Relaxed structures from a DFT study of these cases:
- an O vacancy with added H near the interface of amorphous Al2O3 on amorphous InGaZnO4
- an O vacancy near the interface of amorphous Al2O3 on amorphous InGaZnO4

They can include metastable forms and reference structures, such as a clean host or a free molecule. Learned potentials proposed many of the starting structures, and made any amorphous part.

A periodic cell (Al52Ga20HIn20O157Zn20, charge +3), relaxed in r2SCAN:
270
Lattice="11 0 0 0 11 0 0 0 25.6374" pbc="T T T"
Ga 8.314 3.714 0.317
O 7.612 9.476 0.259
O 0.294 9.918 0.273
In 2.603 3.935 0.506
Zn 6.955 0.246 0.626
Zn 3.58 0.503 0.65
O 5.743 7.174 0.675
Ga 5.734 5.292 1.088
O 9.032 5.266 1.103
In 10.989 6.123 1.122
In 3.612 7.487 1.066
O 1.421 7.708 1.141
In 9.444 9.068 1.084
O 5.909 3.209 1.194
O 3.88 5.364 1.359
O 3.145 2.167 1.615
O 9.085 2.598 1.614
Zn 10.979 2.88 1.629
O 3.408 9.776 1.579
O 0.466 0.971 1.78
Zn 1.532 9.639 1.819
O 0.969 4.432 2.151
O 5.888 0.225 2.336
Ga 5.844 2.049 2.549
O 9.692 7.485 2.545
O 8.89 10.527 2.567
O 6.473 5.511 2.889
Zn 8.541 5.731 2.95
Ga 10.458 0.282 3.132
O 4.41 7.673 3.075
Ga 2.888 1.942 3.389
In 4.411 9.85 3.43
Zn 8.865 2.774 3.505
O 0.478 9.685 3.484
O 1.151 6.671 3.679
O 7.171 2.013 3.854
O 4.637 2.623 3.868
Zn 5.056 4.615 3.935
Ga 1.415 4.825 3.908
Ga 10.836 7.93 3.921
O 3.001 0.294 4.15
Zn 2.963 7.08 4.18
In 7.507 10.844 4.189
O 1.714 2.946 4.348
O 9.43 4.428 4.265
In 6.159 7.267 4.26
O 3.287 5.147 4.545
O 6.133 9.322 4.474
O 10.144 1.391 4.568
O 8.041 6.821 5.038
Zn 1.69 10.096 4.967
O 3.066 8.78 5.108
Ga 5.769 2.277 5.436
Zn 0.048 2.942 5.574
O 6.204 4.096 5.556
O 10.83 8.081 5.735
O 8.847 10.041 5.667
O 0.888 4.829 5.809
O 6.648 0.781 5.953
In 8.384 4.912 5.959
O 5.22 6.722 6.143
In 2.797 3.865 6.206
O 4.114 2.126 6.487
Zn 0.415 6.458 6.62
In 8.87 8.151 6.602
In 9.898 0.47 6.695
O 1.004 10.633 6.732
In 3.989 8.161 6.827
Zn 2.575 0.875 7.002
O 1.449 2.492 7.106
O 9.737 2.552 7.087
Zn 5.72 5.124 7.211
O 9.578 6.187 7.361
O 1.972 7.56 7.571
O 4.532 9.985 7.574
In 6.556 10.719 7.684
O 7.572 4.384 7.802
O 7.223 8.713 7.82
Ga 0.974 9.173 7.882
O 3.943 4.282 7.96
O 8.501 0.331 8.363
Ga 4.371 2.418 8.4
O 6.082 1.749 8.542
In 8.086 2.494 8.531
O 10.289 8.781 8.487
In 0.305 2.915 8.784
O 3.254 0.961 8.905
Zn 8.822 5.376 8.99
O 5.776 5.78 9.101
O 0 0.887 9.286
In 6.498 7.647 9.359
O 2.124 9.543 9.389
Ga 4.024 10.106 9.364
Zn 2.142 7.348 9.496
O 9.584 3.726 9.711
Ga 4.278 4.978 9.729
O 4.52 8.232 9.777
Zn 1.67 0.392 10.005
O 1.75 3.704 10.069
Ga 9.989 7.873 10.085
O 8.356 6.907 10.181
O 4.508 3.184 10.271
In 9.372 0.153 10.357
O 5.45 10.664 10.382
O 0.479 6.869 10.508
Zn 5.952 1.567 10.625
O 7.908 1.722 10.616
O 3.116 6.104 10.597
O 9.662 9.292 11.246
Ga 2.981 2.831 11.311
Ga 4.271 7.473 11.511
In 1.153 5.094 11.593
H 1.658 7.792 11.642
O 2.174 1.227 11.654
In 9.13 2.94 11.77
O 5.485 6.162 12.029
O 2.479 8.205 11.997
Zn 7.479 6.339 12.07
O 10.067 0.895 12.301
O 5.071 1.519 12.41
O 0.045 3.408 12.37
Zn 5.155 10.608 12.393
O 8.273 4.686 12.494
O 2.884 4.139 12.591
O 4.955 8.739 12.683
Ga 0.792 1.304 12.885
O 7.945 7.987 13.1
Ga 9.525 9.016 13.08
Zn 4.508 4.897 13.229
Ga 1.876 9.164 13.429
O 0.363 5.578 13.523
O 0.241 8.259 13.487
O 7.891 2.24 13.749
Ga 6.014 2.123 13.817
Ga 6.376 8.584 13.882
O 1.485 10.84 13.914
O 5.981 3.957 14.046
Al 7.815 4.187 14.123
Al 0.009 3.95 14.162
O 6.369 10.406 14.153
O 0.56 2.225 14.45
Al 0.435 6.893 14.629
O 9.478 10.053 14.582
In 9.355 1.149 14.914
O 3.004 9.118 14.936
O 9.39 3.827 14.979
O 7.489 5.73 15.047
O 4.13 5.806 15.176
O 1.974 6.777 15.438
O 5.645 7.697 15.378
O 5.419 1.579 15.5
Al 3.65 7.557 15.54
O 10.134 7.252 15.725
Al 1.99 10.471 15.697
Al 6.243 0.037 15.79
O 3.085 3.421 15.756
Al 5.829 5.76 15.777
O 0.75 4.298 15.861
Al 2.459 5.071 15.957
Al 1.374 2.543 16.099
Al 9.812 9.049 16.052
Al 8.544 6.586 16.231
O 7.89 0.379 16.336
O 2.268 1.058 16.302
O 0.458 9.723 16.349
O 8.156 8.389 16.376
Al 4.58 2.846 16.468
O 10.481 1.936 16.654
Al 9.656 3.568 16.8
O 5.687 4.239 16.796
O 5.483 9.82 16.827
Al 6.518 8.32 17
O 7.976 2.869 17.35
O 8.885 5.172 17.269
O 3.872 7.711 17.346
O 6.725 6.47 17.37
O 2.713 10.173 17.582
Al 7.202 4.413 17.706
O 2.453 5.297 17.741
Al 7.881 1.206 17.898
Al 4.173 9.365 17.924
O 4.272 2.033 17.977
O 1.54 2.669 18.034
Al 0.948 9.641 18.077
Al 2.62 1.128 18.162
Al 2.673 6.894 18.412
O 10.321 3.589 18.54
O 1.353 8.013 18.559
O 10.179 9.17 18.574
O 6.44 0.558 18.677
Al 10.876 1.845 18.659
Al 1.159 4.368 18.669
O 0.905 0.271 18.808
O 6.702 8.55 18.765
O 9.31 0.889 18.861
O 0.128 5.817 18.905
Al 7.197 6.846 19.221
Al 9.458 5.118 19.251
O 8.94 6.908 19.336
Al 10.689 7.508 19.305
O 7.44 4.829 19.395
Al 5.096 1.564 19.513
O 4.517 9.381 19.677
Al 9.462 10.348 19.702
O 3.329 0.903 19.882
Al 6.356 10.015 19.863
O 3.441 6.756 19.976
O 1.906 4.282 20.343
O 0.476 1.961 20.438
O 5.928 6.44 20.396
O 5.995 2.844 20.47
O 7.979 10.206 20.547
Al 0.976 0.241 20.731
Al 6.145 4.666 20.841
Al 4.828 7.801 20.79
O 5.549 0.399 20.916
O 2.058 9.791 20.859
O 9.771 4.766 20.963
O 0.11 7.519 21.027
Al 3.738 10.511 20.986
Al 2.953 5.504 21.116
O 10.452 10.407 21.103
Al 1.32 3.031 21.486
O 6.183 8.831 21.49
O 4.384 4.604 21.67
Al 6.614 1.695 21.838
Al 0.058 5.82 21.847
Al 1.661 8.21 21.806
O 3.602 8.273 22.038
O 1.82 6.313 22.191
Al 7.598 9.635 22.177
O 8.284 2.364 22.252
O 7.199 4.881 22.33
Al 8.885 4.22 22.413
O 1.004 0.521 22.539
O 2.71 2.487 22.513
O 0.444 3.999 22.636
O 3.863 10.953 22.785
Al 4.159 3.394 22.944
Al 10.619 10.272 22.893
O 7.002 0.128 23.029
O 9.074 9.094 23.009
O 5.629 2.427 23.142
O 9.796 5.955 23.124
Al 2.47 0.887 23.328
O 0.781 8.899 23.3
O 5.041 6.461 23.622
Al 6.594 5.778 23.741
Al 4.163 7.932 23.657
Al 5.36 10.843 23.744
Al 9.291 7.482 23.785
Al 8.728 1.729 23.867
O 10.015 0.535 24.208
O 9.337 3.542 24.215
O 7.597 7.182 24.217
Al 0.125 3.93 24.334
O 5.383 9.142 24.278
O 4.087 3.49 24.71
O 2.846 8.06 24.781
O 2.154 0.524 24.979
Al 5.738 2.659 25.029
Al 1.066 8.41 25.025
O 6.715 4.611 25.117
O 5.221 0.823 25.232
O 7.525 1.957 25.176
O 1.045 5.14 25.201
O 10.293 7.669 25.246
Al 6.581 8.234 25.228
O 0.599 2.572 25.357
Al 0.457 0.744 25.525

A periodic cell (Al52Ga20HIn20O157Zn20, charge +3), relaxed in r2SCAN:
270
Lattice="11 0 0 0 11 0 0 0 25.6374" pbc="T T T"
Ga 8.295 3.736 0.325
O 7.59 9.491 0.252
O 0.278 9.93 0.262
In 2.584 3.955 0.51
Zn 6.933 0.258 0.658
Zn 3.554 0.545 0.67
O 5.725 7.18 0.655
Ga 5.709 5.301 1.092
O 9.006 5.297 1.102
In 10.973 6.146 1.147
In 3.597 7.516 1.053
O 1.408 7.726 1.133
In 9.421 9.087 1.089
O 5.889 3.228 1.198
O 3.856 5.389 1.344
O 3.109 2.202 1.643
O 9.062 2.637 1.637
Zn 10.963 2.898 1.639
O 3.366 9.816 1.584
O 0.423 0.983 1.773
Zn 1.493 9.648 1.834
O 0.943 4.457 2.171
O 5.853 0.27 2.352
Ga 5.822 2.094 2.579
O 9.659 7.514 2.561
O 8.837 10.561 2.556
O 6.445 5.539 2.892
Zn 8.513 5.754 2.954
Ga 10.408 0.304 3.128
O 4.373 7.709 3.054
Ga 2.861 2.002 3.429
In 4.347 9.888 3.446
Zn 8.841 2.824 3.531
O 0.431 9.713 3.497
O 1.095 6.702 3.685
O 7.15 2.05 3.887
O 4.614 2.671 3.895
Ga 1.385 4.864 3.938
Zn 5.036 4.67 3.986
Ga 10.781 7.962 3.965
O 2.962 0.349 4.18
Zn 2.923 7.112 4.154
In 6.125 7.317 4.237
In 7.446 10.883 4.2
O 9.382 4.483 4.301
O 1.675 3 4.382
O 6.075 9.364 4.473
O 10.127 1.43 4.565
O 3.247 5.183 4.554
Zn 1.64 10.155 4.99
O 7.978 6.879 5.076
O 2.995 8.813 5.077
Ga 5.729 2.338 5.478
Zn 0.049 3.002 5.584
O 6.178 4.154 5.594
O 8.8 10.077 5.644
O 10.759 8.124 5.777
O 0.875 4.905 5.866
O 6.553 0.805 5.979
In 8.31 4.967 5.994
O 5.107 6.755 6.053
In 2.791 3.997 6.303
O 4.077 2.23 6.543
In 9.852 0.532 6.641
Zn 0.356 6.522 6.695
In 8.773 8.212 6.652
In 3.9 8.174 6.809
O 0.97 10.711 6.757
Zn 2.58 0.941 7.05
O 9.693 2.651 7.045
O 1.452 2.567 7.152
Zn 5.675 5.312 7.267
O 9.502 6.241 7.396
O 4.369 10.018 7.552
O 1.921 7.646 7.65
In 6.472 10.762 7.733
O 7.445 4.464 7.865
O 7.126 8.769 7.887
Ga 0.906 9.241 7.911
O 3.992 4.416 8.062
O 8.481 0.408 8.302
Ga 4.364 2.58 8.442
In 8.061 2.558 8.5
O 10.199 8.891 8.503
O 6.051 1.846 8.554
In 0.221 3.051 8.743
O 3.31 1.044 9.009
Zn 8.652 5.497 9.015
O 5.677 6.237 9.057
O 10.954 1.041 9.309
Ga 3.931 10.164 9.349
O 1.981 9.693 9.44
Zn 2.179 7.507 9.638
O 9.493 3.82 9.69
In 6.375 8.104 9.677
Zn 1.619 0.536 9.996
Ga 4.517 5.156 9.965
O 4.154 8.38 10.029
O 5.747 10.468 10.001
O 1.659 3.75 10.071
Ga 9.954 7.884 10.056
O 8.275 7.012 10.217
In 9.367 0.139 10.277
O 4.544 3.28 10.345
O 0.422 6.862 10.4
Zn 5.969 1.543 10.523
O 7.914 1.7 10.577
O 3.066 6.12 10.689
Ga 2.921 2.933 11.219
O 9.629 9.306 11.238
In 1.179 5.223 11.575
Ga 4.319 7.364 11.65
O 2.212 1.286 11.677
In 9.113 2.946 11.692
O 5.439 5.848 11.812
Zn 7.501 6.279 11.963
O 5.921 8.46 12.068
Zn 5.682 10.367 12.141
O 10.065 0.908 12.252
O 5.24 1.195 12.278
O 0.039 3.403 12.34
O 8.239 4.624 12.48
O 2.793 4.101 12.629
Ga 0.726 1.577 12.694
Ga 9.675 8.912 13.034
O 3.321 7.746 13.113
Zn 4.446 4.793 13.257
O 8.279 7.718 13.266
O 0.415 8.206 13.41
O 0.281 5.56 13.484
Ga 2.086 8.998 13.504
Ga 6.01 1.988 13.709
O 7.884 2.161 13.722
Ga 6.68 8.412 13.85
O 1.345 10.693 13.899
O 5.941 3.804 13.955
Al 10.998 3.936 14.144
Al 7.769 4.09 14.089
O 6.465 10.221 14.087
H 0.397 10.459 14.06
O 0.553 2.17 14.415
O 9.689 10.029 14.521
Al 0.481 6.848 14.594
In 9.374 1.153 14.873
O 9.377 3.76 14.949
O 7.447 5.629 15.016
O 3.081 9.235 15.085
O 4.152 5.732 15.153
O 5.682 7.643 15.243
Al 3.693 7.537 15.311
O 5.41 1.458 15.405
O 2.005 6.758 15.41
O 3.098 3.375 15.729
O 10.177 7.23 15.686
Al 6.274 10.937 15.701
O 0.777 4.28 15.801
Al 5.817 5.727 15.798
Al 2.498 5.046 15.931
Al 2.036 10.415 15.855
Al 9.842 9.01 16.049
Al 1.381 2.524 16.072
Al 8.574 6.522 16.117
O 7.918 0.306 16.27
O 2.27 1.04 16.296
O 8.16 8.335 16.276
Al 4.602 2.761 16.399
O 0.474 9.696 16.394
O 10.499 1.913 16.627
O 5.702 4.162 16.75
Al 9.64 3.522 16.781
O 5.514 9.764 16.77
Al 6.528 8.269 16.958
O 8.867 5.136 17.209
O 3.907 7.671 17.24
O 7.976 2.806 17.308
O 6.685 6.442 17.331
O 2.726 10.163 17.635
Al 7.205 4.35 17.673
O 2.459 5.266 17.712
Al 7.886 1.138 17.846
O 4.293 1.981 17.932
Al 4.194 9.311 17.862
O 1.539 2.657 18.017
Al 0.953 9.609 18.139
Al 2.629 1.127 18.172
Al 2.717 6.878 18.337
O 10.297 3.557 18.516
O 1.367 7.964 18.535
O 6.449 0.515 18.639
Al 10.872 1.824 18.649
O 10.184 9.134 18.583
Al 1.169 4.353 18.652
O 6.736 8.524 18.718
O 0.903 0.263 18.807
O 9.313 0.843 18.819
O 0.113 5.777 18.871
Al 9.45 5.082 19.242
Al 7.197 6.813 19.184
O 8.938 6.869 19.303
Al 10.691 7.462 19.284
O 7.442 4.792 19.355
Al 5.111 1.533 19.487
O 4.528 9.351 19.627
Al 9.457 10.321 19.7
Al 6.359 9.98 19.832
O 3.335 0.905 19.876
O 3.453 6.737 19.928
O 1.899 4.272 20.327
O 0.466 1.959 20.43
O 5.93 6.414 20.359
O 5.995 2.819 20.45
O 7.973 10.189 20.535
Al 0.97 0.24 20.733
Al 6.135 4.644 20.824
Al 4.827 7.778 20.76
O 2.048 9.782 20.824
O 5.549 0.369 20.883
O 9.765 4.748 20.957
O 0.102 7.5 21.004
Al 3.742 10.49 20.963
Al 2.952 5.499 21.082
O 10.446 10.404 21.098
Al 1.31 3.032 21.482
O 6.183 8.802 21.454
O 4.377 4.59 21.644
Al 6.601 1.676 21.835
Al 0.054 5.811 21.845
Al 1.649 8.205 21.787
O 3.599 8.276 22.003
O 1.824 6.312 22.162
Al 7.577 9.625 22.167
O 8.268 2.359 22.254
O 7.185 4.879 22.314
Al 8.868 4.217 22.409
O 1.002 0.509 22.533
O 2.698 2.485 22.504
O 0.446 4.009 22.638
O 3.856 10.95 22.767
Al 4.146 3.394 22.939
Al 10.604 10.272 22.891
O 6.971 0.118 23.011
O 9.058 9.097 23.002
O 5.613 2.423 23.133
O 9.786 5.962 23.112
Al 2.466 0.886 23.322
O 0.765 8.89 23.283
O 5.023 6.459 23.582
Al 4.149 7.932 23.633
Al 6.577 5.779 23.728
Al 9.278 7.485 23.784
Al 5.34 10.847 23.751
Al 8.721 1.746 23.875
O 10.005 0.547 24.198
O 9.322 3.556 24.209
O 7.58 7.185 24.203
Al 0.109 3.948 24.338
O 5.371 9.139 24.257
O 4.069 3.493 24.705
O 2.832 8.071 24.76
O 2.142 0.548 24.976
Al 5.724 2.667 25.03
Al 1.05 8.418 25.02
O 6.695 4.615 25.107
O 5.202 0.831 25.235
O 7.513 1.966 25.181
O 1.021 5.159 25.21
O 10.273 7.681 25.247
Al 6.57 8.241 25.218
O 0.576 2.588 25.361
Al 0.443 0.758 25.525

A periodic cell (Al52Ga20HIn20O157Zn20, charge +3), relaxed in r2SCAN:
270
Lattice="11 0 0 0 11 0 0 0 25.6374" pbc="T T T"
O 7.576 9.482 0.25
Ga 8.292 3.725 0.312
O 0.26 9.917 0.257
In 2.579 3.947 0.515
Zn 6.909 0.246 0.646
Zn 3.529 0.541 0.654
O 5.718 7.185 0.67
Ga 5.703 5.302 1.083
O 9.003 5.287 1.092
In 10.966 6.132 1.133
In 3.589 7.515 1.056
O 1.396 7.715 1.133
In 9.407 9.073 1.081
O 5.867 3.218 1.194
O 3.85 5.386 1.35
O 9.055 2.632 1.637
Zn 10.96 2.889 1.631
O 3.344 9.827 1.604
O 3.091 2.186 1.656
O 0.408 0.969 1.764
Zn 1.471 9.639 1.827
O 0.937 4.45 2.177
O 5.849 0.258 2.364
Ga 5.815 2.084 2.572
O 9.655 7.504 2.559
O 8.827 10.541 2.564
O 6.444 5.544 2.886
Zn 8.509 5.746 2.939
Ga 10.398 0.295 3.121
O 4.366 7.716 3.061
Ga 2.865 1.994 3.445
Zn 8.841 2.828 3.528
O 0.425 9.708 3.504
In 4.324 9.892 3.462
O 1.094 6.697 3.707
O 7.148 2.047 3.88
O 4.62 2.666 3.898
Ga 1.385 4.859 3.944
Zn 5.034 4.668 3.971
Ga 10.773 7.954 3.964
Zn 2.924 7.108 4.167
In 6.126 7.324 4.232
In 7.434 10.875 4.197
O 2.959 0.361 4.253
O 9.385 4.488 4.294
O 1.68 3 4.393
O 6.048 9.374 4.509
O 10.13 1.423 4.562
O 3.25 5.179 4.558
Zn 1.612 10.138 5.01
O 7.976 6.894 5.085
O 2.986 8.813 5.088
Ga 5.771 2.352 5.468
Zn 0.078 2.982 5.596
O 6.195 4.173 5.575
O 8.788 10.062 5.644
O 10.762 8.13 5.779
O 0.888 4.897 5.892
O 6.626 0.842 6.01
In 8.318 4.979 5.985
O 5.111 6.763 6.053
In 2.815 4.005 6.318
O 4.128 2.238 6.547
In 9.84 0.525 6.613
Zn 0.365 6.53 6.69
In 8.779 8.21 6.667
In 3.93 8.201 6.807
O 0.977 10.724 6.792
Zn 2.656 0.931 6.99
O 9.732 2.637 7.055
O 1.502 2.551 7.176
Zn 5.696 5.319 7.257
O 9.508 6.247 7.397
O 4.389 10.055 7.543
O 1.946 7.665 7.659
O 7.468 4.444 7.849
In 6.512 10.778 7.751
O 7.152 8.789 7.922
Ga 0.934 9.249 7.946
O 4.032 4.427 8.059
O 8.538 0.416 8.33
Ga 4.412 2.601 8.441
In 8.093 2.558 8.533
O 10.231 8.905 8.541
O 6.085 1.846 8.594
In 0.223 3.091 8.719
O 3.366 1.063 9.021
Zn 8.639 5.507 9.016
O 5.769 6.243 9.046
Ga 3.973 10.153 9.349
O 10.973 1.157 9.496
O 2.023 9.728 9.464
Zn 2.226 7.456 9.623
O 9.504 3.837 9.694
In 6.428 8.108 9.724
Zn 1.674 0.595 9.878
O 1.637 3.83 10.05
Ga 4.633 5.198 10.006
O 4.191 8.368 10.008
O 5.77 10.475 10.027
Ga 9.984 7.902 10.1
O 8.32 7.01 10.239
In 9.384 0.13 10.322
O 4.582 3.313 10.354
O 0.461 6.883 10.413
Zn 5.99 1.532 10.564
O 7.938 1.697 10.625
O 3.116 6.105 10.682
Ga 2.92 3.147 11.169
O 9.634 9.308 11.281
In 1.128 5.263 11.624
O 2.35 1.391 11.701
In 9.211 2.923 11.709
Ga 4.336 7.371 11.661
O 5.476 5.853 11.8
Zn 7.591 6.279 12.011
O 5.959 8.443 12.064
H 3.13 1.005 12.161
Zn 5.702 10.341 12.17
O 10.088 0.861 12.315
O 5.127 1.16 12.293
O 0.125 3.355 12.361
O 8.257 4.58 12.473
O 2.792 4.185 12.648
Ga 0.775 1.301 12.887
O 3.317 7.757 13.098
Ga 9.715 8.977 13.106
Zn 4.464 4.837 13.28
O 8.316 7.723 13.278
O 0.433 8.239 13.422
O 0.208 5.571 13.508
Ga 2.097 9.056 13.457
Ga 5.989 1.961 13.709
O 7.86 2.116 13.733
O 1.651 10.809 13.737
O 5.933 3.778 13.911
Ga 6.722 8.404 13.88
Al 10.997 3.911 14.146
Al 7.76 4.05 14.079
O 6.437 10.214 14.086
O 0.541 2.156 14.466
Al 0.472 6.88 14.599
O 9.532 9.996 14.612
In 9.362 1.096 14.899
O 9.364 3.733 14.945
O 7.434 5.608 15.003
O 4.148 5.731 15.141
O 3.043 9.209 15.101
O 5.677 7.633 15.237
Al 3.666 7.538 15.303
O 5.369 1.439 15.394
O 1.997 6.732 15.4
O 3.085 3.376 15.72
O 10.187 7.246 15.718
Al 1.978 10.493 15.653
Al 6.248 10.928 15.71
O 0.763 4.273 15.804
Al 5.805 5.726 15.799
Al 2.482 5.04 15.927
Al 1.366 2.53 16.098
Al 8.589 6.51 16.078
Al 9.82 9.019 16.149
O 7.871 0.316 16.296
O 2.26 1.049 16.285
O 8.125 8.286 16.286
O 0.482 9.741 16.315
Al 4.58 2.751 16.394
O 10.467 1.903 16.65
O 5.689 4.144 16.72
Al 9.609 3.51 16.781
O 5.503 9.747 16.771
Al 6.496 8.238 16.963
O 8.848 5.139 17.199
O 3.89 7.668 17.235
O 7.949 2.819 17.326
O 6.626 6.407 17.351
O 2.727 10.201 17.642
Al 7.176 4.371 17.667
O 2.447 5.261 17.708
Al 4.165 9.315 17.844
Al 7.852 1.152 17.859
O 4.277 1.979 17.928
O 1.526 2.646 18.019
Al 0.984 9.634 18.037
Al 2.62 1.097 18.151
Al 2.691 6.881 18.322
O 10.135 9.138 18.427
O 10.285 3.561 18.512
O 1.343 7.986 18.492
O 6.419 0.515 18.645
Al 10.849 1.818 18.64
Al 1.152 4.347 18.641
O 6.714 8.508 18.72
O 0.865 0.245 18.795
O 9.283 0.848 18.824
O 0.103 5.782 18.846
Al 9.438 5.09 19.221
Al 7.179 6.803 19.187
Al 10.682 7.47 19.231
O 8.926 6.878 19.289
O 7.425 4.8 19.356
Al 5.086 1.536 19.485
O 4.514 9.351 19.62
Al 9.448 10.298 19.643
Al 6.341 9.975 19.818
O 3.312 0.914 19.878
O 3.421 6.739 19.918
O 1.875 4.268 20.321
O 0.446 1.942 20.421
O 5.973 2.823 20.45
O 5.908 6.413 20.367
O 7.969 10.162 20.505
Al 0.957 0.218 20.702
Al 4.805 7.782 20.744
Al 6.118 4.645 20.824
O 2.054 9.776 20.828
O 5.533 0.371 20.884
O 9.748 4.755 20.938
Al 3.734 10.5 20.949
O 0.098 7.506 20.957
O 10.443 10.35 21.047
Al 2.929 5.497 21.073
Al 1.286 3.021 21.468
O 6.16 8.807 21.453
O 4.353 4.592 21.651
Al 6.582 1.679 21.827
Al 0.031 5.819 21.813
Al 1.641 8.197 21.767
O 3.583 8.238 22.006
Al 7.567 9.623 22.144
O 8.253 2.357 22.246
O 1.792 6.302 22.152
O 7.174 4.873 22.314
Al 8.864 4.213 22.396
O 0.973 0.488 22.511
O 2.672 2.475 22.503
O 0.409 3.989 22.623
O 3.839 10.94 22.761
Al 4.121 3.386 22.936
Al 10.587 10.252 22.856
O 6.965 0.116 23.002
O 9.043 9.089 22.985
O 5.594 2.418 23.132
O 9.774 5.964 23.093
Al 2.438 0.866 23.302
O 0.747 8.872 23.27
O 5.013 6.447 23.626
Al 4.137 7.92 23.634
Al 6.57 5.77 23.729
Al 5.328 10.839 23.737
Al 9.267 7.481 23.773
Al 8.701 1.731 23.862
O 9.988 0.532 24.182
O 9.307 3.549 24.207
O 7.572 7.177 24.204
Al 0.099 3.931 24.326
O 5.357 9.133 24.255
O 4.052 3.482 24.706
O 2.822 8.074 24.767
O 2.12 0.533 24.961
Al 5.709 2.657 25.025
Al 1.036 8.41 25.009
O 6.688 4.609 25.113
O 5.188 0.818 25.232
O 7.499 1.957 25.177
O 1.015 5.138 25.205
O 10.262 7.67 25.24
Al 6.556 8.233 25.212
O 0.558 2.574 25.356
Al 0.419 0.744 25.508
